Relaxed surfaces of TlPbHf3Ti4B12 (P3m1)

Miller indices refer to the conventional cell with roughly a = 3.1 Å, c = 28.2 Å. A slab's termination, or an adsorbate's site, needn't be the most stable one. Unless it was free, the lattice is the bulk crystal's, which may come from another functional.

A (0001) slab (12 B, 3 Hf, 1 Pb, 4 Ti and 1 Tl atoms), relaxed in r2SCAN with the first 17 atoms held:
21
Lattice="3.0977 0 0 -1.5489 2.6827 0 0 0 39.9669" pbc="T T F"
B 1.549 0.894 11.817
B 0 1.788 11.822
Ti 0 0 13.415
B 1.549 0.894 15.01
B 0 1.788 15.012
Ti 0 0 16.607
B 1.549 0.894 18.195
B 0 1.788 18.196
Hf 0 0 19.952
B 1.549 0.894 21.708
B 0 1.788 21.708
Ti 0 0 23.296
B 1.549 0.894 24.893
B 0 1.788 24.892
Ti 0 0 26.49
B 1.549 0.894 28.085
B 0 1.788 28.08
Tl 0 1.788 7.466
Hf 0 0 10.126
Hf 0 0 29.782
Pb 0 1.788 32.518

A (01-14) slab (60 B, 15 Hf, 5 Pb, 20 Ti and 5 Tl atoms), relaxed in r2SCAN with the first 54 atoms held:
105
Lattice="3.0977 0 0 0 30.2041 0 0 0 30.2075" pbc="T T F"
B 1.549 7.147 11.979
Ti 0 8.959 12.247
B 0 14.063 12.221
B 1.549 21.277 12.349
Hf 1.549 16.023 12.432
B 1.549 10.77 12.515
B 0 17.982 12.644
Ti 0 23.087 12.617
Tl 0 2.795 12.677
B 1.549 24.892 12.888
Hf 0 5.884 13.416
B 0 11.086 13.352
B 1.549 18.3 13.48
B 1.549 7.788 13.649
Ti 1.549 12.896 13.621
B 0 25.214 13.722
Ti 0 20.102 13.752
Pb 0 29.945 13.837
B 0 14.699 13.892
B 1.549 21.912 14.021
Hf 1.549 27.116 13.956
B 0 8.101 14.487
B 1.549 15.016 14.728
Ti 1.549 9.912 14.755
Hf 0 16.976 14.94
B 0 22.23 14.856
B 0 11.723 15.023
Ti 1.549 24.04 15.125
Tl 1.549 3.748 15.184
B 1.549 18.935 15.152
B 0 25.845 15.396
Hf 1.549 6.837 15.924
B 1.549 12.039 15.86
B 0 19.253 15.988
Ti 0 13.85 16.128
B 0 8.741 16.156
B 1.549 26.167 16.23
Pb 1.549 0.694 16.345
Ti 1.549 21.055 16.259
B 1.549 15.652 16.4
B 0 22.865 16.528
Hf 0 28.069 16.464
B 1.549 9.054 16.994
B 0 15.969 17.236
Ti 0 10.866 17.262
Hf 1.549 17.929 17.448
B 1.549 23.183 17.364
B 1.549 12.676 17.531
Ti 0 24.994 17.633
Tl 0 4.701 17.692
B 0 19.889 17.66
B 1.549 26.798 17.903
Hf 0 7.79 18.431
B 0 12.992 18.367
B 1.549 9.055 7.861
B 0 9.228 8.326
Ti 1.549 11.119 8.721
B 0 12.754 8.998
B 1.549 13.187 9.639
Ti 1.549 8.083 9.86
Hf 0 15.117 9.911
B 0 9.866 10.034
B 1.549 16.97 10.204
Ti 1.549 22.195 10.276
B 0 23.814 10.464
Hf 1.549 4.966 10.932
B 1.549 10.174 10.87
B 0 17.374 10.898
Pb 1.549 28.747 10.93
B 1.549 24.25 11.124
B 0 6.826 11.154
Ti 0 11.977 11.165
Ti 1.549 19.143 11.331
B 1.549 13.787 11.37
Hf 0 26.071 11.42
B 0 20.95 11.533
Ti 1.549 14.814 18.548
B 1.549 20.165 18.507
B 1.549 9.686 18.674
Ti 0 21.978 18.711
B 0 27.154 18.73
B 0 16.574 18.979
B 1.549 23.781 19.018
Hf 1.549 29.086 18.974
Pb 0 1.753 19.353
B 0 10.005 19.508
Ti 1.549 11.795 19.643
B 1.549 16.982 19.671
B 0 24.092 19.855
Hf 0 18.826 19.967
Ti 1.549 25.937 20.086
B 1.549 20.755 20.229
B 0 27.746 20.421
Tl 1.549 5.674 20.592
B 0 21.192 20.872
Hf 1.549 8.807 21.002
B 0 10.774 21.189
Ti 1.549 22.803 21.152
B 1.549 28.101 21.158
B 0 24.684 21.58
B 1.549 10.988 21.676
Hf 0 29.741 21.685
B 1.549 24.879 22.037
Pb 1.549 2.329 22.381
Tl 0 7.122 23.331

A (10-15) slab (60 B, 15 Hf, 5 Pb, 20 Ti and 5 Tl atoms), relaxed in r2SCAN with the first 38 atoms held:
105
Lattice="3.0977 0 0 1.5489 31.258 0 0 0 27.0125" pbc="T T F"
Ti 1.549 17.474 11.294
B 3.098 15.647 11.416
B 1.549 1.15 11.459
Hf 1.549 30.497 11.54
B 3.098 8.063 11.773
Ti 1.549 6.245 11.899
B 3.098 4.421 12.022
B 1.549 15.264 12.224
Pb 1.549 23.64 12.243
Ti 3.098 13.438 12.346
B 1.549 11.62 12.473
Hf 1.549 20.446 12.705
B 1.549 4.035 12.829
B 3.098 18.527 12.784
Ti 3.098 2.21 12.952
B 1.549 0.388 13.077
Hf 1.549 9.266 13.334
B 3.098 11.236 13.28
B 3.098 7.296 13.389
B 1.549 18.147 13.594
Tl 1.549 26.591 13.645
Ti 3.098 16.323 13.717
B 1.549 14.496 13.839
B 0 -0.001 13.882
Hf 3.098 29.345 13.964
B 1.549 6.912 14.196
Ti 3.098 5.094 14.322
B 1.549 3.27 14.445
B 3.098 14.112 14.647
Pb 3.098 22.489 14.666
Ti 1.549 12.287 14.769
B 3.098 10.469 14.896
Hf 3.098 19.295 15.129
B 1.549 17.375 15.207
B 3.098 2.884 15.252
Ti 1.549 1.059 15.375
B 1.549 30.495 15.5
B 1.549 10.085 15.703
Hf 1.549 22.451 7.642
B 1.549 13.991 7.745
Ti 3.098 15.605 7.683
B 3.098 20.758 8.008
B 1.549 6.203 8.143
Ti 3.098 4.573 8.197
Tl 1.549 29.228 8.206
B 1.549 2.839 8.381
B 3.098 13.499 8.371
Hf 1.549 11.543 8.48
B 3.098 9.727 8.62
B 1.549 20.353 8.701
B 3.098 2.375 8.983
B 1.549 16.761 9.021
Ti 3.098 18.578 8.978
Hf 1.549 0.515 9.081
Pb 3.098 24.803 9.077
B 1.549 9.221 9.253
Ti 3.098 7.36 9.448
B 1.549 5.55 9.696
B 3.098 16.386 9.82
B 3.098 12.737 10.031
Ti 1.549 14.574 9.982
Hf 3.098 21.644 10.251
B 1.549 19.688 10.369
B 3.098 5.177 10.466
Ti 1.549 3.367 10.607
B 3.098 1.554 10.653
B 1.549 12.352 10.832
Tl 3.098 27.775 10.794
B 1.549 8.435 10.943
Hf 3.098 10.408 10.944
B 3.098 19.306 11.168
Hf 3.098 8.113 15.716
B 1.549 6.168 15.838
B 3.098 17.004 16.018
Ti 1.549 15.178 16.066
B 3.098 13.356 16.241
Tl 3.098 25.362 16.31
B 3.098 30.115 16.334
Hf 1.549 28.153 16.416
B 3.098 5.794 16.649
Ti 1.549 3.973 16.678
B 3.098 2.155 16.813
B 1.549 12.976 17.051
Ti 3.098 11.112 17.15
B 1.549 9.271 17.356
Pb 1.549 21.224 17.535
B 1.549 1.794 17.585
Hf 1.549 18.078 17.617
B 3.098 16.217 17.672
Ti 1.549 31.25 17.821
B 3.098 8.84 18.041
B 3.098 29.385 18.005
Hf 1.549 6.989 18.188
B 3.098 5.001 18.324
B 1.549 15.741 18.279
Ti 3.098 14.117 18.444
B 1.549 12.228 18.724
B 1.549 28.906 18.667
B 1.549 4.498 18.91
Tl 1.549 24.422 19.04
Hf 3.098 27.241 19.016
B 1.549 1.148 19.139
Ti 3.098 2.783 19.083
B 3.098 11.989 19.171
Pb 3.098 19.466 20.085

A (01-13) slab (48 B, 12 Hf, 4 Pb, 16 Ti and 4 Tl atoms), relaxed in r2SCAN with the first 42 atoms held:
84
Lattice="3.0977 0 0 -1.5489 29.3583 0 0 0 28.6312" pbc="T T F"
B 1.549 6.945 11.816
B 1.549 13.57 11.787
Tl 0 2.548 12.139
Ti 1.549 18.965 12.109
Ti 0 8.727 12.238
B 0 20.745 12.531
B 1.549 24.061 12.516
B 0 13.814 12.647
B 1.549 10.509 12.66
Hf 0 25.936 12.911
Hf 1.549 15.749 13.026
Pb 1.549 28.765 13.035
Hf 0 5.563 13.14
B 0 17.683 13.404
B 1.549 20.991 13.391
B 1.549 7.441 13.534
B 0 10.752 13.52
Ti 0 22.772 13.813
Ti 1.549 12.533 13.943
B 1.549 24.547 14.237
B 1.549 17.928 14.264
B 0 7.68 14.396
B 0 14.306 14.367
Tl 1.549 3.284 14.719
Ti 0 19.701 14.689
Ti 1.549 9.463 14.818
B 1.549 21.481 15.111
B 0 24.797 15.096
B 0 11.244 15.24
B 1.549 14.55 15.227
Hf 1.549 26.672 15.491
Pb 1.549 0.142 15.615
Hf 0 16.485 15.606
Hf 1.549 6.299 15.72
B 1.549 18.419 15.984
B 0 21.726 15.971
B 0 8.176 16.114
B 1.549 11.487 16.1
Ti 1.549 23.507 16.393
Ti 0 13.268 16.523
B 0 18.663 16.844
B 0 25.282 16.817
B 1.549 9.193 7.874
B 0 9.323 8.352
Ti 1.549 11.171 8.907
B 0 12.777 9.328
Ti 1.549 8.05 9.783
B 1.549 13.149 9.999
B 0 9.814 10.108
Hf 0 15.045 10.445
Hf 1.549 4.872 10.579
B 1.549 16.869 10.881
B 0 6.695 10.965
B 1.549 10.048 10.968
Ti 0 11.817 11.421
Ti 1.549 22.134 11.417
B 0 17.226 11.599
B 0 23.737 11.76
B 1.549 8.4 16.986
B 1.549 15.006 17.032
Ti 1.549 20.422 17.203
Ti 0 10.174 17.281
Tl 0 4.029 17.474
B 0 15.366 17.746
B 0 22.189 17.674
B 1.549 25.571 17.677
Hf 0 27.466 18.069
Hf 1.549 17.182 18.183
Hf 0 7.039 18.396
B 1.549 22.428 18.532
Pb 0 0.938 18.62
B 0 19.083 18.616
B 1.549 8.998 18.731
Ti 0 24.257 18.926
B 0 9.168 19.225
B 1.549 19.459 19.293
B 1.549 26.043 19.427
Ti 0 21.04 19.72
B 0 26.351 20.19
Tl 1.549 4.72 20.309
B 1.549 22.878 20.299
B 0 23.041 20.772
Hf 1.549 27.975 20.809
Pb 1.549 1.47 21.504

A (01-15) slab (60 B, 15 Hf, 5 Pb, 20 Ti and 5 Tl atoms), relaxed in r2SCAN with the first 38 atoms held:
105
Lattice="3.0977 0 0 -1.5489 31.258 0 0 0 26.9934" pbc="T T F"
Ti 1.549 7.967 11.293
B 0 9.793 11.415
B 1.549 24.287 11.459
Hf 0 26.202 11.54
B 0 17.376 11.773
Ti 1.549 19.194 11.899
B 0 21.02 12.022
Tl 1.549 1.856 12.216
B 1.549 10.175 12.224
Ti 0 12.001 12.346
B 1.549 13.82 12.472
Hf 1.549 4.995 12.705
B 0 6.912 12.784
B 1.549 21.404 12.829
Ti 0 23.23 12.952
B 1.549 25.05 13.077
B 0 14.203 13.28
Hf 1.549 16.174 13.334
B 0 18.144 13.388
B 1.549 7.29 13.594
Pb 0 30.164 13.618
Ti 0 9.118 13.716
B 1.549 10.944 13.838
B 0 25.438 13.883
Hf 1.549 27.353 13.963
B 1.549 18.527 14.196
Ti 0 20.345 14.322
B 1.549 22.171 14.445
Tl 0 3.008 14.639
B 0 11.326 14.647
Ti 1.549 13.152 14.769
B 0 14.971 14.895
Hf 0 6.146 15.128
B 1.549 8.063 15.207
B 0 22.555 15.253
Ti 1.549 24.381 15.375
B 0 26.202 15.5
B 1.549 15.354 15.704
Hf 1.549 3.005 7.625
Ti 0 9.834 7.683
B 1.549 11.449 7.744
B 0 4.693 8.007
B 1.549 19.224 8.147
Ti 0 20.855 8.197
Pb 0 27.471 8.188
B 0 11.94 8.371
B 1.549 22.577 8.377
Hf 1.549 13.897 8.481
B 0 15.713 8.62
B 1.549 5.102 8.693
Ti 0 6.873 8.976
B 1.549 8.682 9.022
B 0 23.055 8.973
Hf 1.549 24.908 9.098
Tl 0 0.69 9.185
B 1.549 16.219 9.252
Ti 0 18.075 9.454
B 1.549 19.887 9.697
B 0 9.057 9.821
Ti 1.549 10.866 9.983
B 0 12.704 10.031
Hf 0 3.802 10.247
B 1.549 5.754 10.368
B 0 20.26 10.466
Ti 1.549 22.07 10.609
B 0 23.878 10.658
B 1.549 13.087 10.831
Pb 1.549 28.946 10.817
Hf 0 15.03 10.944
B 1.549 17.003 10.945
B 0 6.137 11.168
Hf 0 17.326 15.717
B 1.549 19.272 15.838
B 0 8.432 16.012
Ti 1.549 10.258 16.069
B 0 12.081 16.242
B 1.549 26.587 16.329
Hf 0 28.542 16.391
Pb 0 0.182 16.474
B 0 19.645 16.65
Ti 1.549 21.467 16.678
B 0 23.286 16.813
B 1.549 12.457 17.053
Ti 0 14.323 17.153
Tl 1.549 4.134 17.412
B 1.549 16.166 17.358
Hf 1.549 7.35 17.584
B 1.549 23.651 17.583
B 0 9.205 17.665
Ti 0 25.456 17.823
B 0 16.599 18.04
B 1.549 27.321 17.993
Hf 1.549 18.451 18.189
B 1.549 9.665 18.282
B 0 20.441 18.324
Ti 0 11.305 18.445
B 0 27.805 18.647
B 1.549 13.196 18.727
B 1.549 20.944 18.909
Hf 1.549 29.47 19.022
Ti 0 22.66 19.082
B 1.549 24.295 19.139
B 0 13.432 19.172
Pb 1.549 1.069 19.412
Tl 0 5.83 19.968

A (01-12) slab (48 B, 12 Hf, 4 Pb, 16 Ti and 4 Tl atoms), relaxed in r2SCAN with the first 38 atoms held:
84
Lattice="3.0977 0 0 0 28.7389 0 0 0 27.5546" pbc="T T F"
Tl 0 2.269 11.538
B 1.549 16.729 11.521
B 1.549 6.677 11.611
Ti 0 11.551 11.595
B 0 20.024 11.805
Hf 1.549 24.993 11.771
Pb 0 27.799 12.148
Ti 0 8.414 12.191
B 1.549 13.278 12.177
B 0 16.895 12.4
Ti 1.549 21.76 12.385
Hf 0 5.182 12.805
B 1.549 10.151 12.771
Ti 1.549 18.623 12.982
B 0 23.49 12.967
B 0 13.444 13.055
B 1.549 7.017 13.367
Hf 1.549 15.337 13.606
B 0 20.358 13.562
B 0 10.315 13.65
B 1.549 23.661 13.845
Tl 1.549 2.77 14.174
B 0 7.178 14.246
Ti 1.549 12.051 14.23
B 0 17.23 14.157
B 1.549 20.525 14.441
Hf 0 25.493 14.407
Ti 1.549 8.915 14.826
B 0 13.779 14.812
Pb 1.549 28.3 14.784
B 1.549 17.396 15.035
Ti 0 22.261 15.021
Hf 1.549 5.683 15.441
B 0 10.652 15.407
Ti 0 19.124 15.617
B 1.549 23.991 15.602
B 1.549 13.945 15.691
B 0 7.518 16.002
B 1.549 9.233 7.871
B 0 9.325 8.36
Ti 1.549 11.12 9.069
B 0 16.398 9.184
B 0 12.689 9.623
Ti 1.549 7.941 9.677
B 1.549 16.467 9.69
Ti 0 21.353 9.936
Hf 1.549 4.72 10.194
B 0 9.667 10.154
B 1.549 12.962 10.365
B 1.549 22.92 10.402
Ti 0 18.189 10.464
B 0 6.5 10.743
Hf 0 14.811 10.916
B 1.549 19.892 10.943
B 1.549 9.825 11.034
B 0 23.23 11.125
B 1.549 10.84 16.247
Hf 0 15.837 16.203
B 1.549 20.845 16.189
B 0 24.199 16.487
Ti 0 12.584 16.776
B 1.549 17.667 16.807
B 1.549 7.67 16.89
Tl 0 3.275 16.983
Hf 1.549 26.054 17.043
B 0 21.019 17.057
Ti 0 9.415 17.338
B 1.549 14.235 17.512
Ti 1.549 22.782 17.623
B 0 17.832 17.677
Pb 0 0.089 17.842
Ti 1.549 19.557 18.131
Hf 0 6.194 18.178
B 0 14.519 18.242
B 0 24.524 18.272
B 1.549 8.118 18.676
Hf 1.549 16.243 18.807
B 0 21.306 18.848
B 1.549 24.766 19.059
B 0 8.248 19.182
B 1.549 21.4 19.348
Hf 0 26.328 19.818
Tl 1.549 3.706 19.859
Pb 1.549 0.37 20.764

A (01-11) slab (48 B, 12 Hf, 4 Pb, 16 Ti and 4 Tl atoms), relaxed in r2SCAN with the first 36 atoms held:
84
Lattice="3.0977 0 0 -1.5489 28.3608 0 0 0 27.5087" pbc="T T F"
Tl 0 1.961 11.515
Ti 0 21.035 11.499
B 1.549 9.523 11.694
Ti 0 17.856 11.801
Pb 1.549 27.07 11.824
B 1.549 6.343 11.997
Hf 0 14.527 12.117
B 1.549 22.703 12.239
Ti 0 11.197 12.434
B 1.549 19.53 12.54
Ti 0 8.019 12.736
B 1.549 16.36 12.841
Hf 0 4.744 13.047
B 0 22.793 13.128
B 1.549 12.863 13.174
B 0 19.614 13.43
B 1.549 9.694 13.475
B 0 16.444 13.732
B 1.549 6.518 13.777
Hf 1.549 24.565 13.858
B 0 12.947 14.064
Tl 1.549 2.215 14.185
Ti 1.549 21.289 14.17
B 0 9.776 14.365
Ti 1.549 18.11 14.472
Pb 0 27.324 14.494
B 0 6.597 14.667
Hf 1.549 14.781 14.788
B 0 22.957 14.909
Ti 1.549 11.451 15.104
B 0 19.783 15.211
Ti 1.549 8.273 15.406
B 0 16.613 15.512
Hf 1.549 4.997 15.718
B 0 13.117 15.844
B 1.549 23.046 15.799
B 1.549 15.966 7.82
B 0 15.978 8.334
B 1.549 9.232 8.509
B 0 9.27 9.018
Ti 1.549 20.856 9.022
Ti 1.549 17.634 9.254
Hf 1.549 14.294 9.454
B 0 22.37 9.633
Ti 1.549 10.945 9.88
B 0 19.311 9.894
Ti 1.549 7.78 10.177
B 0 16.101 10.171
Hf 1.549 4.527 10.402
B 1.549 22.617 10.377
B 0 12.634 10.499
B 0 9.443 10.827
B 1.549 19.393 10.776
B 0 6.25 11.12
B 1.549 16.179 11.061
Hf 0 24.292 11.208
B 1.549 12.712 11.375
B 0 9.945 16.135
B 1.549 19.868 16.084
B 1.549 16.679 16.394
B 0 6.746 16.469
Hf 0 24.864 16.533
B 1.549 13.207 16.732
Ti 0 21.564 16.809
Tl 0 2.457 17.039
B 1.549 10.03 16.993
Ti 0 18.34 17.015
B 1.549 6.828 17.355
Hf 0 15.027 17.44
B 1.549 23.233 17.61
Pb 1.549 27.555 17.586
Ti 0 11.696 17.655
B 1.549 19.996 17.9
Ti 0 8.521 17.952
B 0 20.056 18.41
B 0 23.396 18.418
Hf 0 5.236 18.496
B 1.549 13.344 18.569
B 0 13.367 19.083
B 1.549 7.11 19.175
Hf 1.549 24.882 19.32
B 0 7.195 19.687
Tl 1.549 2.606 19.96
Pb 0 27.559 20.524

A (10-11) slab (48 B, 12 Hf, 4 Pb, 16 Ti and 4 Tl atoms), relaxed in r2SCAN with the first 38 atoms held:
84
Lattice="3.0977 0 0 1.5489 28.3608 0 0 0 28.308" pbc="T T F"
Hf 3.098 13.512 11.785
B 1.549 5.334 11.906
Ti 3.098 16.841 12.101
B 1.549 8.51 12.208
Ti 3.098 20.02 12.403
B 1.549 11.679 12.509
Hf 3.098 23.296 12.715
B 3.098 5.243 12.796
B 1.549 15.175 12.841
B 3.098 8.423 13.098
B 1.549 18.345 13.143
B 3.098 11.594 13.399
B 1.549 21.519 13.444
Hf 1.549 3.475 13.526
B 3.098 15.09 13.732
Ti 1.549 6.75 13.837
Pb 1.549 25.886 13.859
B 3.098 18.261 14.033
Ti 1.549 9.928 14.139
Tl 3.098 0.777 14.168
B 3.098 21.439 14.335
Hf 1.549 13.258 14.456
B 3.098 5.08 14.577
Ti 1.549 16.587 14.772
B 3.098 8.256 14.879
Ti 1.549 19.766 15.074
B 3.098 11.425 15.18
Hf 1.549 23.042 15.385
B 1.549 4.99 15.467
B 3.098 14.922 15.512
B 1.549 8.169 15.769
B 3.098 18.092 15.813
B 1.549 11.34 16.07
B 3.098 21.265 16.115
Hf 3.098 3.221 16.197
B 1.549 14.837 16.402
Ti 3.098 6.497 16.508
Pb 3.098 25.632 16.53
B 1.549 15.699 7.832
B 3.098 15.616 8.326
Hf 1.549 13.693 9.117
Ti 1.549 17.075 9.554
B 3.098 8.715 9.89
B 3.098 11.998 9.881
Ti 1.549 20.265 9.918
Hf 1.549 23.417 10.006
B 3.098 15.391 10.161
B 1.549 8.642 10.401
B 3.098 18.619 10.494
Pb 3.098 26.049 10.649
B 1.549 11.847 10.674
B 3.098 21.747 10.803
Hf 3.098 3.778 10.872
Tl 1.549 1.046 11.012
B 1.549 15.317 11.054
Ti 3.098 6.978 11.283
B 1.549 18.523 11.372
Ti 3.098 10.216 11.493
B 1.549 21.69 11.682
Ti 3.098 9.676 16.741
B 1.549 17.997 16.683
Tl 1.549 0.521 17.024
B 1.549 21.233 17.02
Hf 3.098 12.975 17.108
B 1.549 4.809 17.266
Ti 3.098 16.324 17.318
B 1.549 8.04 17.521
Ti 3.098 19.518 17.681
B 1.549 11.238 17.904
Hf 3.098 22.908 18.118
B 3.098 4.728 18.152
B 3.098 7.968 18.391
B 1.549 17.749 18.483
B 3.098 10.987 18.649
B 1.549 21.062 18.854
Hf 1.549 2.95 18.979
B 3.098 17.747 19.004
Ti 1.549 6.298 19.057
Ti 1.549 9.495 19.267
B 3.098 20.935 19.357
Pb 1.549 25.397 19.51
Tl 3.098 0.227 19.93
B 3.098 4.674 19.985
B 1.549 4.669 20.506

A (10-10) slab (48 B, 12 Hf, 4 Pb, 16 Ti and 4 Tl atoms), relaxed in r2SCAN with the first 42 atoms held:
84
Lattice="3.0977 0 0 0 28.2336 0 0 0 26.6251" pbc="T T F"
B 1.549 5.947 11.077
B 1.549 9.141 11.077
B 1.549 12.325 11.077
B 1.549 15.838 11.077
B 1.549 19.023 11.077
B 1.549 22.216 11.077
Hf 0 4.255 11.971
Ti 0 7.545 11.971
Ti 0 10.738 11.971
Hf 0 14.082 11.971
Ti 0 17.427 11.971
Ti 0 20.62 11.971
Hf 0 23.91 11.971
Tl 1.549 1.63 12.865
B 1.549 5.953 12.865
B 1.549 9.143 12.865
B 1.549 12.327 12.865
B 1.549 15.839 12.865
B 1.549 19.023 12.865
B 1.549 22.211 12.865
Pb 1.549 26.597 12.865
B 0 5.947 13.76
B 0 9.141 13.76
B 0 12.325 13.76
B 0 15.838 13.76
B 0 19.023 13.76
B 0 22.216 13.76
Hf 1.549 4.255 14.654
Ti 1.549 7.545 14.654
Ti 1.549 10.738 14.654
Hf 1.549 14.082 14.654
Ti 1.549 17.427 14.654
Ti 1.549 20.62 14.654
Hf 1.549 23.91 14.654
Tl 0 1.63 15.548
B 0 5.953 15.548
B 0 9.143 15.548
B 0 12.327 15.548
B 0 15.839 15.548
B 0 19.023 15.548
B 0 22.211 15.548
Pb 0 26.597 15.548
B 1.549 15.894 7.825
B 1.549 9.15 7.877
B 0 15.868 8.342
B 0 9.145 8.389
Hf 1.549 4.31 9.296
Hf 1.549 14.092 9.305
Hf 1.549 23.775 9.256
Ti 1.549 7.554 9.402
Ti 1.549 10.726 9.406
Ti 1.549 17.423 9.399
Ti 1.549 20.627 9.468
Tl 0 1.602 9.717
Pb 0 26.454 9.662
B 0 5.945 10.201
B 0 9.145 10.207
B 0 12.345 10.19
B 0 15.836 10.186
B 0 19.044 10.203
B 0 22.188 10.205
B 1.549 5.934 16.445
B 1.549 9.145 16.405
B 1.549 12.331 16.44
B 1.549 15.815 16.428
B 1.549 19.005 16.422
B 1.549 22.262 16.452
Ti 0 7.55 17.212
Ti 0 10.744 17.22
Ti 0 17.404 17.208
Hf 0 14.074 17.316
Ti 0 20.617 17.272
Hf 0 4.216 17.41
Hf 0 24.029 17.386
B 1.549 18.925 18.24
B 1.549 6.015 18.283
B 1.549 12.296 18.284
B 1.549 22.263 18.294
Tl 1.549 1.585 18.486
Pb 1.549 26.633 18.532
B 0 6.05 18.799
B 0 12.271 18.8
B 0 18.976 18.759
B 0 22.186 18.808

A (01-15) slab (60 B, 15 Hf, 5 Pb, 20 Ti and 5 Tl atoms), relaxed in r2SCAN with the first 39 atoms held:
105
Lattice="3.0977 0 0 -1.5489 31.258 0 0 0 26.9899" pbc="T T F"
B 0 9.793 11.289
B 1.549 24.287 11.334
Hf 0 26.202 11.414
B 0 17.376 11.647
Ti 1.549 19.194 11.773
B 0 21.02 11.896
Tl 1.549 1.856 12.09
B 1.549 10.175 12.098
Ti 0 12.001 12.22
B 1.549 13.82 12.346
Hf 1.549 4.995 12.579
B 0 6.912 12.658
B 1.549 21.404 12.704
Ti 0 23.23 12.826
B 1.549 25.05 12.951
B 0 14.203 13.154
Hf 1.549 16.174 13.208
B 0 18.144 13.262
B 1.549 7.29 13.469
Pb 0 30.164 13.492
Ti 0 9.118 13.59
B 1.549 10.944 13.713
B 0 25.438 13.757
Hf 1.549 27.353 13.837
B 1.549 18.527 14.07
Ti 0 20.345 14.196
B 1.549 22.171 14.319
Tl 0 3.008 14.513
B 0 11.326 14.521
Ti 1.549 13.152 14.644
B 0 14.971 14.769
Hf 0 6.146 15.002
B 1.549 8.063 15.081
B 0 22.555 15.127
Ti 1.549 24.381 15.249
B 0 26.202 15.374
B 1.549 15.354 15.578
Hf 0 17.325 15.631
B 1.549 19.295 15.685
Hf 1.549 3.029 7.491
B 1.549 11.654 7.791
B 0 4.689 7.899
B 1.549 19.241 8.016
Ti 0 20.861 8.068
Pb 0 27.475 8.069
B 0 11.921 8.222
Hf 1.549 13.988 8.341
B 1.549 22.582 8.252
B 0 15.77 8.511
B 1.549 5.116 8.572
B 0 23.062 8.844
Ti 0 6.929 8.855
B 1.549 8.606 9.004
Hf 1.549 24.911 8.974
Tl 0 0.711 9.06
B 1.549 16.259 9.142
Ti 0 18.093 9.333
B 1.549 19.89 9.572
B 0 9.033 9.667
Ti 1.549 10.853 9.845
B 0 12.702 9.893
Hf 0 3.816 10.133
B 1.549 5.79 10.235
B 0 20.264 10.341
Ti 1.549 22.071 10.483
B 0 23.879 10.533
B 1.549 13.089 10.703
Pb 1.549 28.951 10.694
Hf 0 15.033 10.815
B 1.549 17.012 10.823
B 0 6.149 11.053
Ti 1.549 7.975 11.237
B 0 8.447 15.89
Ti 1.549 10.271 15.945
B 0 12.083 16.114
B 1.549 26.586 16.204
Pb 0 0.185 16.337
Hf 0 28.543 16.262
B 0 19.673 16.499
Ti 1.549 21.471 16.557
B 0 23.288 16.686
B 1.549 12.455 16.913
Ti 0 14.312 16.999
B 1.549 16.128 17.192
Tl 1.549 4.139 17.271
Hf 1.549 7.391 17.465
B 1.549 23.652 17.457
B 0 9.247 17.556
Ti 0 25.458 17.699
B 1.549 27.323 17.867
B 0 16.507 18.006
Hf 1.549 18.497 18.038
B 1.549 9.733 18.17
B 0 20.437 18.187
Ti 0 11.392 18.323
B 0 27.809 18.52
B 1.549 13.185 18.576
B 1.549 20.917 18.787
Hf 1.549 29.476 18.889
Ti 0 22.656 18.954
B 1.549 24.29 19.015
B 0 13.645 19.208
Pb 1.549 1.078 19.271
Ti 1.549 15.279 19.307
Tl 0 5.83 19.794

A (10-14) slab (60 B, 15 Hf, 5 Pb, 20 Ti and 5 Tl atoms), relaxed in r2SCAN with the first 36 atoms held:
105
Lattice="3.0977 0 0 0 30.2041 0 0 0 27.4305" pbc="T T F"
B 0 4.294 11.543
B 1.549 18.1 12.007
B 0 10.886 12.136
Hf 1.549 23.304 12.072
Ti 0 16.29 12.276
B 0 21.397 12.304
B 1.549 3.97 12.377
Ti 1.549 9.084 12.407
B 1.549 14.488 12.548
Tl 1.549 29.504 12.515
Hf 0 2.071 12.612
B 0 7.276 12.677
B 1.549 21.084 13.142
B 0 14.17 13.384
Ti 0 19.275 13.411
B 1.549 6.956 13.512
Hf 1.549 12.211 13.596
B 1.549 17.464 13.679
Ti 0 5.147 13.781
B 0 10.252 13.808
Pb 0 25.497 13.863
B 1.549 3.34 14.051
B 0 17.146 14.515
B 1.549 9.933 14.643
Hf 0 22.351 14.58
Ti 1.549 15.337 14.784
B 1.549 20.444 14.812
B 0 3.017 14.885
Ti 0 8.131 14.915
Tl 0 28.551 15.023
Hf 1.549 1.118 15.12
B 0 13.534 15.056
B 1.549 6.322 15.184
B 0 20.131 15.649
B 1.549 13.216 15.891
Ti 1.549 18.322 15.918
Tl 1.549 1.536 6.743
Pb 0 28.876 7.325
Hf 0 4.01 7.659
B 1.549 16.289 7.83
B 0 9.049 8.01
B 1.549 22.74 8.186
B 0 16.042 8.276
B 1.549 8.842 8.488
Ti 0 21.068 8.483
Hf 1.549 13.998 8.579
B 1.549 19.393 8.816
Ti 0 7.011 8.892
B 0 12.197 8.879
B 1.549 5.268 9.054
Hf 0 24.068 9.291
B 0 19.034 9.506
B 1.549 11.839 9.604
Tl 0 0.44 9.727
Ti 1.549 17.241 9.819
B 1.549 22.243 9.837
B 0 4.94 9.873
Ti 0 10.054 9.952
B 0 15.397 10.009
Hf 1.549 3.068 10.058
B 1.549 8.225 10.199
B 0 22.005 10.662
Pb 1.549 26.447 10.828
B 1.549 15.093 10.856
B 0 7.901 11.023
Ti 1.549 20.203 10.979
Hf 0 13.166 11.124
B 0 18.411 11.194
Ti 1.549 6.082 11.296
B 1.549 11.217 11.317
B 0 6.015 15.98
Hf 0 11.261 16.106
B 0 16.508 16.175
Ti 1.549 4.212 16.259
B 1.549 9.33 16.331
B 0 2.376 16.56
Pb 1.549 24.445 16.707
B 1.549 16.201 17.007
Hf 1.549 21.352 17.148
B 0 9.009 17.15
Ti 0 14.367 17.227
B 0 19.468 17.303
B 1.549 2.072 17.392
Ti 1.549 7.211 17.355
B 0 5.426 17.646
B 1.549 12.582 17.562
Hf 0 0.127 17.711
Tl 1.549 27.52 17.763
B 1.549 19.116 18.1
B 0 12.261 18.399
Ti 0 17.347 18.39
B 1.549 5.126 18.469
Hf 1.549 10.298 18.596
Ti 0 3.348 18.667
B 1.549 15.583 18.725
B 0 8.408 18.886
B 1.549 1.527 19.14
B 0 15.134 19.382
B 1.549 7.969 19.544
Pb 0 23.117 19.497
B 0 1.387 19.635
Ti 1.549 13.561 19.613
Ti 0 6.361 19.725
B 1.549 18.431 19.675
Hf 0 20.073 19.719
